Relaxed structures: I4/m Ti4O5(001) on Pm-3m ScPt3(100)

2 cells of Ti4O5(001) on 5 of ScPt3(100), with [1-10] along [012]; the film is strained by −4.7% and −4.7% in the plane and +3.5% along its normal. The learned potential PET-MAD placed the film on the substrate, for up to three pairs of terminations. DFT then relaxed up to 6 Å on each side of the interface, with the rest of the substrate held and the rest of the film rigid, and the same atoms of each slab alone.

The strained slab of I4/m Ti4O5(001) alone (60 O and 48 Ti atoms), relaxed in r2SCAN+rVV10:
108
Lattice="3.9734 7.9469 0 -7.9469 3.9734 0 0 0 24" pbc="T T F"
O -4.069 3.806 6.397
O 1.891 5.793 6.397
O -1.233 3.446 6.536
O -3.22 9.406 6.535
O -6.881 4.159 6.606
O -0.921 6.145 6.607
O -3.707 6.581 6.608
O -6.39 6.971 6.575
O 2.253 8.568 6.609
O -0.43 8.957 6.575
Ti -2.781 2.268 6.835
Ti 0.353 4.535 6.832
Ti -2.509 5.025 6.847
Ti 3.452 7.012 6.847
Ti -4.768 8.228 6.834
Ti -1.634 10.496 6.832
Ti -5.333 5.351 6.853
Ti 0.627 7.338 6.853
Ti 1.446 3.009 8.663
Ti -1.3 3.35 8.656
Ti -6.838 4.28 8.702
Ti -0.878 6.267 8.703
Ti -3.62 6.636 8.706
Ti 2.34 8.623 8.707
Ti -0.54 8.969 8.663
Ti -3.287 9.311 8.656
O -0.089 1.834 8.836
O -2.497 4.967 8.845
O 3.463 6.954 8.845
O -2.076 7.795 8.837
O -2.954 2.252 8.88
O 0.293 4.649 8.865
O -5.177 5.388 8.877
O 0.784 7.375 8.877
O -4.941 8.212 8.879
O -1.693 10.609 8.865
O 1.478 2.958 10.812
O -1.274 3.45 10.847
O -0.508 8.919 10.813
O -3.261 9.411 10.847
O -4.084 3.83 10.932
O -6.883 4.2 10.906
Ti -2.554 5.052 10.933
O 1.876 5.817 10.932
O -0.923 6.187 10.906
O -3.702 6.669 10.94
Ti 3.406 7.04 10.933
O 2.258 8.656 10.941
Ti -2.903 2.302 11.031
Ti -5.284 5.356 10.98
Ti 0.677 7.343 10.979
Ti -4.89 8.262 11.031
Ti 0.37 4.572 11.078
Ti -1.617 10.532 11.078
Ti 1.425 3.114 12.888
O -2.53 4.93 12.938
O 3.43 6.917 12.938
Ti -0.562 9.074 12.888
O -0.091 1.853 13.012
Ti -1.232 3.44 12.956
O -5.274 5.468 13.015
O 0.686 7.455 13.015
O -2.078 7.813 13.012
Ti -3.219 9.4 12.956
O -2.855 2.223 13.11
Ti -6.893 4.247 13.106
Ti -0.933 6.234 13.106
O -4.841 8.183 13.11
O 0.362 4.747 13.185
Ti -3.581 6.565 13.169
Ti 2.379 8.552 13.169
O -1.625 10.708 13.185
O 1.495 3.019 15.033
O -0.491 8.979 15.033
O -1.239 3.505 15.102
Ti -2.502 5.133 15.063
Ti 3.458 7.119 15.063
O -3.226 9.465 15.102
O -1.557 0.856 15.161
O -4.033 3.904 15.179
O -6.818 4.311 15.169
Ti -5.18 5.496 15.248
O 1.927 5.891 15.179
O -0.857 6.298 15.169
O -3.544 6.816 15.161
Ti 0.78 7.483 15.248
Ti -2.884 2.331 15.301
Ti 0.409 4.647 15.337
Ti -4.871 8.291 15.301
Ti -1.578 10.607 15.337
Ti 1.542 3.239 17.103
Ti -1.263 3.506 17.105
Ti -6.704 4.352 17.131
Ti -0.744 6.338 17.131
Ti -3.622 6.64 17.108
Ti 2.338 8.626 17.108
Ti -0.444 9.199 17.103
Ti -3.249 9.466 17.105
O -2.371 5.128 17.256
O -4.357 11.088 17.256
O -2.79 2.323 17.445
O -5.196 5.542 17.393
O 0.764 7.529 17.393
O -4.776 8.284 17.445
O -0.039 1.931 17.477
O 0.312 4.748 17.477
O -2.026 7.891 17.477
O -1.675 10.708 17.477

The interface (60 O, 45 Pt, 15 Sc and 48 Ti atoms), relaxed in r2SCAN+rVV10:
168
Lattice="3.9734 7.9469 0 -7.9469 3.9734 0 0 0 38.4" pbc="T T F"
Pt 0 1.985 7.634
Pt -5.961 3.972 7.634
Pt -1.988 3.972 7.634
Pt 1.986 3.972 7.634
Pt -3.973 5.959 7.634
Pt 0 5.959 7.634
Pt -1.988 7.945 7.634
Pt 1.986 7.945 7.634
Pt -3.973 9.932 7.634
Pt 0 9.932 7.634
Pt -1.987 1.986 9.55
Sc -7.945 3.973 9.488
Sc -3.971 3.973 9.488
Sc 0.002 3.973 9.488
Pt -5.96 5.96 9.55
Pt -1.987 5.96 9.55
Pt 1.986 5.96 9.55
Sc -3.971 7.947 9.488
Sc 0.002 7.947 9.488
Pt -1.987 9.933 9.55
Pt -3.974 1.986 11.513
Pt 0 1.986 11.513
Pt -5.961 3.972 11.513
Pt -1.987 3.973 11.513
Pt 1.986 3.972 11.513
Pt -3.974 5.959 11.513
Pt 0 5.959 11.513
Pt -1.987 7.946 11.513
Pt 1.986 7.946 11.513
Pt -3.974 9.933 11.513
Sc -0.004 0.008 13.486
Pt -1.989 1.985 13.489
Sc -3.974 3.958 13.488
Sc -0.013 3.972 13.487
Pt -1.987 5.946 13.481
Pt -5.974 5.955 13.479
Pt 1.983 5.974 13.479
Sc -3.971 7.945 13.48
Sc 0.01 7.95 13.487
Pt -1.973 9.933 13.483
Pt 1.973 3.995 15.428
Pt -4 5.938 15.439
Pt -1.963 7.921 15.447
Pt -3.951 9.951 15.435
Pt -0.011 1.995 15.49
Pt -5.962 3.969 15.497
Pt -2.01 3.962 15.495
Pt -0.001 5.968 15.492
Pt 1.994 7.957 15.505
Pt 0.008 9.913 15.513
Sc -3.948 7.933 17.284
Sc -4.078 3.928 17.434
Sc -7.876 4.014 17.413
Sc -0.035 4.059 17.371
Pt 2.098 5.943 17.443
Pt -1.97 2.002 17.521
Pt -2.099 5.928 17.463
Pt -5.976 6.075 17.452
Sc 0.037 7.86 17.457
Pt -2.001 9.835 17.462
Ti 1.952 4.228 19.528
Ti -4.173 5.94 19.59
Ti -1.938 7.755 19.645
O -3.973 7.97 19.598
Ti -3.717 9.986 19.588
Ti -0.006 2.006 19.735
Ti -1.956 3.959 19.722
O 0.005 7.852 19.749
Ti -3.933 2.013 19.808
O -4.032 4.007 19.824
Ti 1.99 7.986 19.803
O -7.852 3.982 19.893
O 0.027 4.053 19.864
O -1.954 2.002 20.314
O -2.254 5.954 20.333
O 2.255 5.974 20.317
O -5.951 6.266 20.32
O -1.95 9.704 20.339
Ti 0.093 7.904 21.88
Ti -4.003 3.927 22.016
O -2.043 3.975 21.999
O 0.035 2.062 22.065
O -5.944 3.96 22.108
Ti -7.887 4.053 22.129
O 0.027 5.964 22.086
O 2.063 7.942 22.137
O 0.006 9.873 22.109
Ti -0.062 4.017 22.231
Ti -5.856 5.939 22.227
Ti 1.999 5.904 22.244
O -1.949 7.981 22.21
O -3.989 9.924 22.186
O -3.912 5.97 22.315
Ti -1.937 6.021 22.269
O -5.934 7.923 22.303
Ti -2.041 9.93 22.308
Ti -1.871 3.933 24.091
O -0.017 7.892 24.131
O -1.959 1.996 24.224
Ti -0.034 1.969 24.172
O -3.933 4.002 24.192
O -5.998 5.87 24.24
Ti -3.858 9.89 24.219
Ti -3.886 2.003 24.316
O 1.998 6.004 24.277
O -3.919 7.946 24.295
Ti -1.981 7.919 24.268
Ti -5.859 7.969 24.346
O -3.945 11.889 24.283
O 0.101 4.022 24.364
O -1.946 5.914 24.358
Ti -4.02 5.996 24.402
Ti 1.933 8.007 24.414
O -1.883 9.994 24.401
Ti -5.817 5.957 26.235
Ti 0.143 7.944 26.235
O -1.991 3.883 26.286
Ti -3.962 4.028 26.304
Ti 1.998 6.014 26.304
O -3.978 9.843 26.286
O 0.086 2.011 26.363
O -5.916 3.988 26.36
O 0.044 5.975 26.36
O -1.901 7.971 26.363
O -3.961 1.999 26.458
Ti -7.866 3.956 26.454
Ti -0.052 4.024 26.516
Ti -1.906 5.943 26.454
O -3.872 6.087 26.533
O -5.948 7.96 26.458
O 2.088 8.074 26.533
Ti -2.039 9.984 26.516
Ti -1.845 4.027 28.411
O -5.935 5.957 28.381
O 0.025 7.943 28.381
Ti -3.832 9.987 28.411
O -1.91 2.065 28.527
O -7.86 4.055 28.517
O -3.905 4.061 28.45
O 0.127 4.204 28.509
O -1.9 6.042 28.517
O 2.055 6.048 28.45
O -3.897 8.025 28.527
O -1.86 10.164 28.509
Ti -3.858 2.04 28.649
Ti 0.052 2.103 28.596
Ti -5.845 8.001 28.649
Ti -1.935 8.063 28.596
Ti -3.98 6.065 28.685
Ti 1.98 8.052 28.685
Ti 0.051 0.197 30.478
Ti -3.89 4.043 30.453
Ti 0.032 4.035 30.456
Ti 2.07 6.029 30.453
Ti -5.787 6.127 30.451
Ti -1.935 6.157 30.478
Ti 0.173 8.113 30.451
Ti -1.954 9.995 30.456
O -1.928 4.129 30.604
O -3.915 10.089 30.604
O 0.098 2.117 30.741
O -1.888 8.078 30.741
O -3.92 2.111 30.792
O -5.884 4.077 30.825
O 2.04 4.098 30.792
O -3.842 6.048 30.825
O 0.076 6.063 30.825
O 2.119 8.035 30.825
